Relaxed structures: Fm-3m Na2S(111) on P63/m Sr3GaN3(0001)

3 cells of Na2S(111) on 1 of Sr3GaN3(0001), with [1-21] along [11-20]; the film is strained by −4.8% and −4.8% in the plane and +3.3% along its normal. The learned potential PET-MAD placed the film on the substrate, for up to three pairs of terminations. DFT then relaxed up to 6 Å on each side of the interface, with the rest of the substrate held and the rest of the film rigid, and the same atoms of each slab alone.

The interface (9 Ga, 27 N, 30 Na, 15 S and 27 Sr atoms), relaxed in r2SCAN+rVV10:
108
Lattice="7.5487 0 0 -3.7743 6.5373 0 0 0 56" pbc="T T F"
Ga 3.77 2.177 7.307
N 2.725 0.563 7.471
N 5.687 2.08 7.474
Sr 0.81 2.263 7.457
N 2.894 3.886 7.474
Sr -2.224 4.703 7.459
Sr 1.408 6.108 7.456
Sr 2.437 0.483 10.107
Sr 5.912 1.869 10.108
N 0.778 2.618 10.082
Sr 2.974 4.186 10.108
Ga -0.002 4.359 10.072
N -1.901 4.553 10.082
N 1.117 5.906 10.083
N 2.675 0.616 12.799
N 5.677 2.008 12.799
Ga 3.774 2.179 12.799
Sr 0.797 2.339 12.799
N 2.971 3.913 12.799
Sr -2.147 4.678 12.799
Sr 1.35 6.058 12.799
Sr 2.424 0.479 15.5
Sr 5.922 1.86 15.5
N 0.804 2.625 15.5
Sr 2.977 4.199 15.5
Ga 0 4.358 15.5
N -1.903 4.529 15.5
N 1.099 5.921 15.5
N 2.675 0.616 18.2
N 5.677 2.008 18.2
Ga 3.774 2.179 18.2
Sr 0.797 2.339 18.2
N 2.971 3.913 18.2
Sr -2.147 4.678 18.2
Sr 1.35 6.058 18.2
Sr 2.424 0.479 20.901
Sr 5.922 1.86 20.901
N 0.804 2.625 20.901
Sr 2.977 4.199 20.901
Ga 0 4.358 20.901
N -1.903 4.529 20.901
N 1.099 5.921 20.901
N 2.675 0.616 23.601
N 5.677 2.008 23.601
Ga 3.774 2.179 23.601
Sr 0.797 2.339 23.601
N 2.971 3.913 23.601
Sr -2.147 4.678 23.601
Sr 1.35 6.058 23.601
Sr 2.436 0.482 26.286
Sr 5.912 1.869 26.285
N 0.788 2.622 26.313
Sr 2.974 4.186 26.286
Ga -0.001 4.358 26.31
N -1.898 4.543 26.313
N 1.108 5.909 26.313
N 2.701 0.6 28.903
N 5.675 2.039 28.903
Sr 0.79 2.315 28.939
N 2.942 3.895 28.904
Sr -2.166 4.693 28.939
Sr 1.372 6.064 28.939
Ga 3.773 2.178 29
Na 2.542 0.269 31.255
Na 6.037 2.068 31.255
Na 2.731 4.195 31.255
S -0.005 4.356 31.713
S 3.769 6.535 32.212
S 3.769 2.177 32.636
Na 1.154 2.25 33.249
Na -2.409 4.405 33.248
Na 1.238 6.412 33.247
Na 7.541 -0.001 35.089
Na 3.767 2.178 35.25
Na -0.008 4.357 35.25
S 1.222 2.181 36.184
S -2.508 4.381 36.184
S 1.262 6.511 36.184
Na 6.282 2.178 37.194
Na 2.508 4.357 37.194
Na -1.266 6.536 37.194
Na 1.249 2.178 39.037
Na 5.024 4.357 39.037
Na 1.249 6.537 39.037
S 2.509 0 40.047
S 6.283 2.179 40.047
S 2.508 4.358 40.047
Na 3.766 2.178 41.057
Na -0.008 4.357 41.057
Na 3.766 6.536 41.057
Na 6.282 2.178 42.9
Na 2.507 4.357 42.9
Na -1.267 6.537 42.9
S 7.541 0 43.911
S 3.767 2.179 43.911
S -0.008 4.358 43.911
Na 1.248 2.178 44.915
Na 5.023 4.357 44.915
Na 1.249 6.536 44.915
Na -0.001 0.006 46.733
Na 3.774 2.185 46.733
Na -0.001 4.364 46.733
S 5.033 0.006 47.778
S 1.259 2.185 47.778
S -2.515 4.364 47.778
Na 2.514 0.005 48.743
Na -1.26 2.184 48.743
Na 2.514 4.363 48.743

The strained slab of Fm-3m Na2S(111) alone (30 Na and 15 S atoms), relaxed in r2SCAN+rVV10:
45
Lattice="7.5487 0 0 -3.7743 6.5373 0 0 0 30.72" pbc="T T F"
Na 6.281 2.179 6.669
Na 2.504 4.355 6.668
Na -1.267 6.533 6.668
S 3.766 2.177 7.637
S -0.008 4.356 7.641
S 3.766 6.535 7.638
Na 5.023 0 8.681
Na 1.251 2.175 8.681
Na 5.021 4.354 8.682
Na 7.537 -0.001 10.493
Na 3.763 2.178 10.494
Na -0.011 4.357 10.498
S 5.023 0 11.505
S 1.249 2.178 11.505
S 5.023 4.358 11.506
Na 2.505 0 12.502
Na 6.279 2.179 12.502
Na 2.505 4.358 12.502
Na 5.02 0 14.345
Na 1.246 2.179 14.345
Na 5.02 4.358 14.345
S 2.505 0.001 15.356
S 6.28 2.18 15.356
S 2.505 4.359 15.356
Na 7.538 0 16.366
Na 3.763 2.179 16.366
Na -0.011 4.358 16.366
Na 2.504 0 18.208
Na 6.278 2.179 18.208
Na 2.504 4.358 18.208
S 7.538 0.001 19.219
S 3.764 2.18 19.219
S -0.011 4.359 19.219
Na 1.245 2.178 20.224
Na 5.02 4.357 20.224
Na 1.245 6.537 20.224
Na -0.004 0.006 22.042
Na 3.771 2.185 22.042
Na -0.004 4.364 22.042
S 5.03 0.007 23.086
S 1.256 2.186 23.086
S -2.518 4.365 23.086
Na 2.511 0.006 24.052
Na 6.285 2.185 24.052
Na 2.511 4.364 24.052
